Relaxed structures from a DFT study of these cases:
- Pt in place of one Ir atom in the top plane of the Ir(100) surface
- Pt in place of one Ir atom 1.8 Å below the Ir(100) surface
- Pt in place of one Ir atom 3.8 Å below the Ir(100) surface

They can include metastable forms, forms that only their symmetry keeps from distorting, and reference structures, such as a clean host or a free molecule. Many lattices were held, and may come from another functional. Learned potentials proposed many of the starting structures, and made any amorphous part.

A slab (47 Ir and 1 Pt atoms), relaxed in rev-vdW-DF2 with the first 16 atoms held:
48
Lattice="7.7231 0 0 0 7.7231 0 0 0 23.2" pbc="T T F"
Ir 1.931 0 5.5
Ir 5.792 0 5.5
Ir 0 1.931 5.5
Ir 3.862 1.931 5.5
Ir 1.931 3.862 5.5
Ir 5.792 3.862 5.5
Ir 0 5.792 5.5
Ir 3.862 5.792 5.5
Ir 0 0 7.431
Ir 3.862 0 7.431
Ir 1.931 1.931 7.431
Ir 5.792 1.931 7.431
Ir 0 3.862 7.431
Ir 3.862 3.862 7.431
Ir 1.931 5.792 7.431
Ir 5.792 5.792 7.431
Ir 5.792 0 9.352
Ir 3.864 1.931 9.355
Ir 7.721 1.931 9.355
Ir 1.931 3.864 9.355
Ir 5.792 3.862 9.352
Ir 0 5.792 9.352
Ir 3.862 5.792 9.352
Ir 1.931 7.721 9.355
Ir 0 0 11.288
Ir 3.861 0.001 11.287
Ir 1.931 1.931 11.297
Ir 5.793 1.931 11.295
Ir 0 3.861 11.288
Ir 3.861 3.861 11.287
Ir 1.931 5.792 11.295
Ir 5.792 5.792 11.287
Ir 5.792 0.001 13.227
Ir 3.867 1.931 13.227
Ir 7.718 1.931 13.227
Ir 1.931 3.867 13.227
Ir 5.792 3.86 13.227
Ir 0.001 5.792 13.227
Ir 3.86 5.792 13.227
Ir 1.931 7.718 13.227
Ir 5.792 5.792 15.048
Pt 1.931 1.931 15.146
Ir 5.792 1.93 15.051
Ir 3.879 3.879 15.058
Ir 7.705 3.879 15.059
Ir 1.931 5.792 15.051
Ir 3.879 7.705 15.058
Ir 7.706 7.706 15.058

A slab (47 Ir and 1 Pt atoms), relaxed in rev-vdW-DF2 with the first 16 atoms held:
48
Lattice="7.7231 0 0 0 7.7231 0 0 0 23.2" pbc="T T F"
Ir 1.931 0 5.5
Ir 5.792 0 5.5
Ir 0 1.931 5.5
Ir 3.862 1.931 5.5
Ir 1.931 3.862 5.5
Ir 5.792 3.862 5.5
Ir 0 5.792 5.5
Ir 3.862 5.792 5.5
Ir 0 0 7.431
Ir 3.862 0 7.431
Ir 1.931 1.931 7.431
Ir 5.792 1.931 7.431
Ir 0 3.862 7.431
Ir 3.862 3.862 7.431
Ir 1.931 5.792 7.431
Ir 5.792 5.792 7.431
Ir 1.931 0 9.358
Ir 5.792 0 9.353
Ir 0 1.93 9.35
Ir 3.862 1.93 9.35
Ir 1.931 3.861 9.356
Ir 5.792 3.861 9.357
Ir -0.001 5.792 9.35
Ir 3.862 5.793 9.35
Ir 3.865 0 11.29
Ir 7.721 0 11.29
Ir 1.931 1.917 11.279
Ir 5.793 1.928 11.29
Ir 3.876 3.861 11.279
Ir 7.71 3.861 11.279
Ir 1.931 5.806 11.279
Ir 5.793 5.795 11.29
Ir 1.931 0 13.232
Ir 3.876 1.916 13.234
Ir 7.709 1.916 13.234
Pt 1.931 3.861 13.207
Ir 5.793 3.861 13.232
Ir 3.876 5.806 13.234
Ir 7.709 5.806 13.234
Ir 5.793 0 13.252
Ir 0.012 0 15.071
Ir 3.85 0 15.071
Ir 1.931 1.929 15.066
Ir 5.793 1.942 15.071
Ir 3.864 3.861 15.066
Ir 7.722 3.861 15.066
Ir 1.931 5.794 15.066
Ir 5.793 5.78 15.071

A slab (47 Ir and 1 Pt atoms), relaxed in rev-vdW-DF2 with the first 16 atoms held:
48
Lattice="7.7231 0 0 0 7.7231 0 0 0 23.2" pbc="T T F"
Ir 1.931 0 5.5
Ir 5.792 0 5.5
Ir 0 1.931 5.5
Ir 3.862 1.931 5.5
Ir 1.931 3.862 5.5
Ir 5.792 3.862 5.5
Ir 0 5.792 5.5
Ir 3.862 5.792 5.5
Ir 0 0 7.431
Ir 3.862 0 7.431
Ir 1.931 1.931 7.431
Ir 5.792 1.931 7.431
Ir 0 3.862 7.431
Ir 3.862 3.862 7.431
Ir 1.931 5.792 7.431
Ir 5.792 5.792 7.431
Ir 3.862 1.919 9.34
Ir 1.92 3.862 9.34
Ir 5.804 3.862 9.341
Ir 3.862 5.804 9.34
Ir 1.932 0 9.351
Ir 5.791 0 9.351
Ir 0 1.932 9.351
Ir 0 5.791 9.351
Ir 0.001 0 11.29
Ir 3.863 0 11.288
Ir 1.919 1.917 11.288
Ir 5.807 1.917 11.289
Ir 0.001 3.862 11.288
Pt 3.863 3.862 11.294
Ir 1.919 5.806 11.288
Ir 5.807 5.806 11.289
Ir 1.932 0 13.235
Ir 5.795 0 13.235
Ir 0.002 1.93 13.235
Ir 3.863 1.92 13.247
Ir 1.922 3.862 13.247
Ir 5.805 3.862 13.247
Ir 0.002 5.793 13.235
Ir 3.863 5.803 13.247
Ir 0.003 0 15.065
Ir 3.863 0 15.056
Ir 1.931 1.929 15.066
Ir 5.796 1.929 15.066
Ir 0.001 3.862 15.056
Ir 3.864 3.862 15.063
Ir 1.931 5.794 15.066
Ir 5.796 5.794 15.066
